Crystal record: Be4IrTl (F-43m)

This crystal was derived from Be4IrAl (F-43m; itself a constructed crystal) by replacing Al by Tl.

How was it computed?
r2SCAN: meta-GGA DFT (VASP), gave the structure
PBEsol: plane-wave DFT (VASP), relaxed for itself
PET-OMAD-S: machine-learned potential, relaxed for itself
MS0: meta-GGA DFT (VASP), relaxed for itself

Computing times, on virtual CPUs of a shared Intel Xeon server
Method | k-points | One run
r2SCAN (VASP) | 10×10×10 | not given
PBEsol (VASP) | 10×10×10 | not given
MS2 (GPAW) | 10×10×10 | 2.9 min on 2 CPUs
MS0 (VASP) | 10×10×10 | not given
HSE06 (VASP) | 6×6×6 | not given
PET-OMAD-S | n/a | under 1 s on 1 CPU
One run is the wall time to compute the 6-atom cell from scratch, at fixed geometry with those k-points, plus any analysis of its bands, orbitals and charges, which differs between methods.

MS0 is the first meta-GGA “made simple”. The density of states is a broadened average over interpolated bands, and can be 20% or more from the value at the Fermi level itself.

What does the calculation predict?
Property | r2SCAN | PBEsol | PET-OMAD-S | MS0
Formation energy (eV/atom) | 0.018 | 0.002 | 0.000 | −0.026
Volume per atom (Å³) | 11.11 | 10.97 | 10.97 | 10.91
Bulk modulus (GPa) | n/a | 166 | 158 | n/a
Density of states at E_F (states/eV per atom) | 0.17 | 0.18 | n/a | 0.18
Shear modulus (GPa) | n/a | 67 | 75 | n/a
Debye temperature from elasticity (K) | n/a | 372 | 391 | n/a
Highest phonon at Γ (cm⁻¹) | n/a | 626 | 628 | n/a

It has no band gap in r2SCAN.

What is known of its stability?
At 0 K, PBEsol finds no imaginary vibration at the zone centre.

Where are the atoms?
The crystal is cubic (F-43m). Its primitive cell in extended XYZ format, in Å:
6
Lattice="0 3.2187 3.2187 3.2187 0 3.2187 3.2187 3.2187 0" pbc="T T T"
Be 4.035 2.402 4.035
Be 4.035 4.035 2.402
Be 2.402 2.402 2.402
Be 2.402 4.035 4.035
Tl 4.828 4.828 4.828
Ir 0 0 0